Relaxed surfaces of ZnRh2Pd2In3 (Pn-3m)

Miller indices refer to the conventional cell with roughly a = 6.3 Å. A slab's termination, or an adsorbate's site, needn't be the most stable one. Unless it was free, the lattice is the bulk crystal's, which may come from another functional.

A (110) slab (12 In, 8 Pd, 8 Rh and 4 Zn atoms), relaxed in RPBE with the first 16 atoms held:
32
Lattice="6.4988 0 0 0 9.1907 0 0 0 21.233" pbc="T T F"
In 3.309 0 5.607
In 6.44 4.595 5.607
Zn 6.458 0 5.963
Pd 1.625 2.298 5.994
Zn 3.29 4.595 5.963
Pd 1.625 6.893 5.994
Rh 4.874 2.298 6.057
Rh 4.874 6.893 6.057
Rh 1.625 0 8.218
Pd 4.874 0 8.218
In 0 2.298 8.218
In 3.249 2.298 8.218
Rh 1.625 4.595 8.218
Pd 4.874 4.595 8.218
In 0 6.893 8.218
In 3.249 6.893 8.218
Zn 3.245 0 10.438
Zn 0.004 4.595 10.438
In 6.496 0 10.499
Pd 1.625 2.298 10.485
Rh 4.874 2.298 10.5
In 3.252 4.595 10.499
Pd 1.625 6.893 10.485
Rh 4.874 6.893 10.5
Rh 1.707 0 12.583
Pd 4.778 0 12.64
Rh 1.543 4.595 12.583
Pd 4.97 4.595 12.64
In 0.034 2.267 13
In 3.215 2.328 13
In 0.034 6.924 13
In 3.215 6.862 13

A (110) slab (12 In, 8 Pd, 8 Rh and 4 Zn atoms), relaxed in RPBE with the first 16 atoms held:
32
Lattice="6.4988 0 0 0 9.1907 0 0 0 21.233" pbc="T T F"
In 0.033 2.276 5.706
In 3.217 2.319 5.706
In 0.033 6.915 5.706
In 3.217 6.871 5.706
Rh 1.691 0 6.111
Pd 4.799 0 6.052
Rh 1.558 4.595 6.111
Pd 4.95 4.595 6.052
In 0 0 8.218
Zn 3.249 0 8.218
Pd 1.625 2.298 8.218
Rh 4.874 2.298 8.218
Zn 0 4.595 8.218
In 3.249 4.595 8.218
Pd 1.625 6.893 8.218
Rh 4.874 6.893 8.218
Pd 4.838 0 10.445
Pd 4.91 4.595 10.445
Rh 1.628 0 10.489
In 0.002 2.312 10.494
In 3.247 2.284 10.494
Rh 1.622 4.595 10.489
In 0.002 6.879 10.494
In 3.247 6.907 10.494
Rh 4.874 2.298 12.648
Rh 4.874 6.893 12.648
Zn 6.447 0 12.727
Pd 1.625 2.298 12.716
Zn 3.301 4.595 12.727
Pd 1.625 6.893 12.716
In 3.311 0 13.103
In 6.437 4.595 13.103

A (110) slab with H added as an adsorbate (1 H, 12 In, 8 Pd, 8 Rh and 4 Zn atoms), relaxed in RPBE with the first 16 atoms held:
33
Lattice="6.4988 0 0 0 9.1907 0 0 0 21.233" pbc="T T F"
In 0.033 2.276 5.706
In 3.217 2.319 5.706
In 0.033 6.915 5.706
In 3.217 6.871 5.706
Rh 1.691 0 6.111
Pd 4.799 0 6.052
Rh 1.558 4.595 6.111
Pd 4.95 4.595 6.052
In 0 0 8.218
Zn 3.249 0 8.218
Pd 1.625 2.298 8.218
Rh 4.874 2.298 8.218
Zn 0 4.595 8.218
In 3.249 4.595 8.218
Pd 1.625 6.893 8.218
Rh 4.874 6.893 8.218
Pd 4.901 4.574 10.447
Pd 4.839 9.147 10.434
In 3.243 2.242 10.482
In 0.002 2.278 10.498
Rh 1.619 4.562 10.478
In 0.01 6.843 10.477
Rh 1.631 9.149 10.453
In 3.242 6.877 10.554
Rh 4.851 2.201 12.639
Pd 1.645 2.181 12.714
Zn 3.286 4.49 12.713
Rh 5.006 6.776 12.718
Zn 6.453 9.187 12.701
Pd 1.548 6.775 12.783
In 6.451 4.419 13.099
In 3.318 9.071 13.111
H 6.409 7.315 13.62

A (110) slab with H added as an adsorbate (1 H, 12 In, 8 Pd, 8 Rh and 4 Zn atoms), relaxed in RPBE with the first 16 atoms held:
33
Lattice="6.4988 0 0 0 9.1907 0 0 0 21.233" pbc="T T F"
In 0.033 2.276 5.706
In 3.217 2.319 5.706
In 0.033 6.915 5.706
In 3.217 6.871 5.706
Rh 1.691 0 6.111
Pd 4.799 0 6.052
Rh 1.558 4.595 6.111
Pd 4.95 4.595 6.052
In 0 0 8.218
Zn 3.249 0 8.218
Pd 1.625 2.298 8.218
Rh 4.874 2.298 8.218
Zn 0 4.595 8.218
In 3.249 4.595 8.218
Pd 1.625 6.893 8.218
Rh 4.874 6.893 8.218
Pd 4.84 0.026 10.43
Pd 4.906 4.564 10.44
Rh 1.622 0.004 10.505
In 0.024 2.317 10.483
In 3.227 2.282 10.484
Rh 1.629 4.604 10.504
In 3.248 6.913 10.488
In 6.498 6.876 10.49
Rh 4.87 6.903 12.633
Zn 6.439 0.008 12.717
Pd 1.625 2.317 12.718
Rh 4.883 2.323 12.696
Zn 3.306 4.612 12.729
Pd 1.623 6.915 12.715
In 3.329 0.013 13.082
In 6.428 4.618 13.099
H 4.917 2.136 14.281

A (110) slab with H added as an adsorbate (1 H, 12 In, 8 Pd, 8 Rh and 4 Zn atoms), relaxed in RPBE with the first 16 atoms held:
33
Lattice="6.4988 0 0 0 9.1907 0 0 0 21.233" pbc="T T F"
In 3.309 0 5.607
In 6.44 4.595 5.607
Zn 6.458 0 5.963
Pd 1.625 2.298 5.994
Zn 3.29 4.595 5.963
Pd 1.625 6.893 5.994
Rh 4.874 2.298 6.057
Rh 4.874 6.893 6.057
Rh 1.625 0 8.218
Pd 4.874 0 8.218
In 0 2.298 8.218
In 3.249 2.298 8.218
Rh 1.625 4.595 8.218
Pd 4.874 4.595 8.218
In 0 6.893 8.218
In 3.249 6.893 8.218
Zn 3.252 0 10.428
Zn 6.482 4.595 10.416
In 0.001 0 10.49
Pd 1.617 2.333 10.482
Rh 4.877 2.297 10.504
In 3.27 4.595 10.496
Pd 1.617 6.857 10.482
Rh 4.877 6.893 10.504
Rh 1.718 0 12.557
Pd 4.786 0 12.645
Pd 4.982 4.595 12.626
Rh 1.547 4.595 12.664
In 0.043 2.249 12.973
In 3.22 2.316 12.981
In 0.043 6.942 12.973
In 3.22 6.874 12.981
H 1.531 4.595 14.256
